Relaxed surfaces of GeNi2Ga2 (P-3m1)

Miller indices refer to the conventional cell with roughly a = 4.0 Å, c = 4.9 Å. A slab's termination, or an adsorbate's site, needn't be the most stable one. Unless it was free, the lattice is the bulk crystal's, which may come from another functional.

A (01-11) slab with C added as an adsorbate (CGa12Ge6Ni12), relaxed in RPBE with the first 16 atoms held:
31
Lattice="2.0594 6.1511 0 -8.2375 0 0 0 0 21.5469" pbc="T T F"
Ga -6.178 3.544 5.948
Ga -2.059 3.544 5.948
Ni -4.119 4.976 6.247
Ni 0 4.976 6.247
Ge -4.119 0.12 6.453
Ge 0 0.12 6.453
Ni -6.178 1.288 7.128
Ni -2.059 1.288 7.128
Ga -4.119 2.837 7.467
Ga 0 2.837 7.467
Ga -4.119 5.386 8.676
Ga 0 5.386 8.676
Ni -4.119 0.804 8.958
Ni 0 0.804 8.958
Ge -6.178 2.068 9.523
Ge -2.059 2.068 9.523
Ni -4.104 3.347 10.091
Ni -0.013 3.366 10.096
Ga -6.172 4.866 10.347
Ga -2.067 4.946 10.428
Ga -0.014 1.315 11.525
Ga -4.09 1.269 11.602
Ni -6.14 2.732 11.819
Ni -2.083 2.883 11.849
Ge -0.077 4.014 12.636
Ge -4.052 3.987 12.667
Ni -6.182 4.979 12.796
Ni -2.063 5.397 12.91
C -0.016 0.552 13.463
Ga -6.198 0.669 13.489
Ga -2.062 0.673 13.536

A (01-11) slab with C added as an adsorbate (CGa12Ge6Ni12), relaxed in RPBE with the first 16 atoms held:
31
Lattice="2.0594 6.1511 0 -8.2375 0 0 0 0 21.5469" pbc="T T F"
Ga -6.178 3.544 5.948
Ga -2.059 3.544 5.948
Ni -4.119 4.976 6.247
Ni 0 4.976 6.247
Ge -4.119 0.12 6.453
Ge 0 0.12 6.453
Ni -6.178 1.288 7.128
Ni -2.059 1.288 7.128
Ga -4.119 2.837 7.467
Ga 0 2.837 7.467
Ga -4.119 5.386 8.676
Ga 0 5.386 8.676
Ni -4.119 0.804 8.958
Ni 0 0.804 8.958
Ge -6.178 2.068 9.523
Ge -2.059 2.068 9.523
Ni -4.08 3.294 10.046
Ni -0.014 3.315 10.051
Ga -2.059 4.909 10.353
Ga -6.219 4.964 10.439
Ga -4.117 1.292 11.648
Ga 0.032 1.429 11.68
Ni -6.109 2.88 11.817
Ni -2.03 2.907 11.94
Ge -4.134 4.13 12.4
Ni -2.089 5.255 12.851
Ni -6.056 5.425 12.857
C -0.869 3.868 13.006
Ga -2.037 0.275 13.098
Ga -6.157 0.74 13.289
Ge 0.896 3.641 13.845
